Relaxed point defects in ScVO3 (R-3)

Each is one defect in a periodic cell, named by the atoms that it adds and removes. Nearby atoms may have rearranged, and its site needn't be the most stable one. Unless it was free, the lattice is the bulk crystal's, which may come from another functional.

One Sc vacancy (O48Sc15V16, net moment 29 μB), relaxed in r2SCAN:
79
Lattice="5.1783 8.9691 0 5.1783 -8.9691 0 0 23.9175 -9.3642" pbc="T T T"
V 5.15 26.896 -9.157
V 5.169 17.924 -9.145
V 2.495 22.428 -9.111
V 7.838 22.475 -9.135
O 6.267 16.643 -8.3
O 6.005 22.274 -8.266
O 8.343 23.907 -8.284
O 6.217 25.477 -8.284
O 3.424 17.742 -8.233
O 5.96 19.606 -8.215
O 3.571 20.987 -8.22
O 8.802 21.039 -8.222
O 1.004 22.219 -8.247
O 3.299 23.976 -8.232
O 3.451 26.737 -8.232
O 5.872 28.581 -8.231
Sc 2.537 19.403 -7.365
Sc 7.82 19.418 -7.358
Sc 5.177 23.974 -7.371
Sc 5.183 12.161 -6.66
Sc 2.764 16.35 -6.677
Sc 7.555 16.327 -6.711
Sc 5.167 20.908 -6.697
O 9.531 16.338 -5.861
O 1.795 18.021 -5.857
O 4.205 10.505 -5.829
O 1.847 11.832 -5.803
O 7.014 11.82 -5.795
O 9.529 13.621 -5.801
O 1.525 14.916 -5.834
O 6.96 18.095 -5.803
O 4.118 19.415 -5.826
O 4.463 16.403 -5.665
O 4.275 13.635 -5.613
O 6.823 14.763 -5.634
V 5.171 8.965 -4.948
V 2.531 13.413 -4.853
V 5.203 17.948 -4.859
V 7.843 13.431 -4.847
V 5.198 14.927 -4.558
V 5.177 6.026 -4.481
V 7.757 10.434 -4.486
V 2.607 10.459 -4.46
O 3.628 9.025 -3.551
O 6.219 4.542 -3.535
O 3.465 5.802 -3.5
O 5.904 7.598 -3.548
O 8.812 9.043 -3.515
O 0.809 10.295 -3.508
O 6.017 10.269 -3.547
O 3.303 12.053 -3.489
O 8.484 12.107 -3.535
O 6.22 13.521 -3.511
O 3.384 14.784 -3.528
O 5.911 16.505 -3.518
Sc 5.175 2.995 -2.676
Sc 2.583 7.466 -2.717
Sc 7.782 7.467 -2.722
Sc 5.2 11.961 -2.71
Sc 5.162 -0.004 -1.967
Sc 7.797 4.47 -1.978
Sc 5.186 8.977 -1.973
Sc 2.578 4.511 -1.939
O 7.044 -0.105 -1.165
O 9.496 1.641 -1.151
O 1.52 2.977 -1.172
O 6.926 6.151 -1.153
O 4.456 -4.593 -1.108
O 7.004 -2.755 -1.115
O 4.122 -1.568 -1.118
O 1.872 -0.131 -1.106
O 4.327 1.64 -1.137
O 6.717 2.983 -1.127
O 4.438 4.338 -1.101
O 4.172 7.417 -1.093
V 5.169 -2.967 -0.193
V 2.558 1.505 -0.174
V 7.752 1.468 -0.226
V 5.25 5.972 -0.196
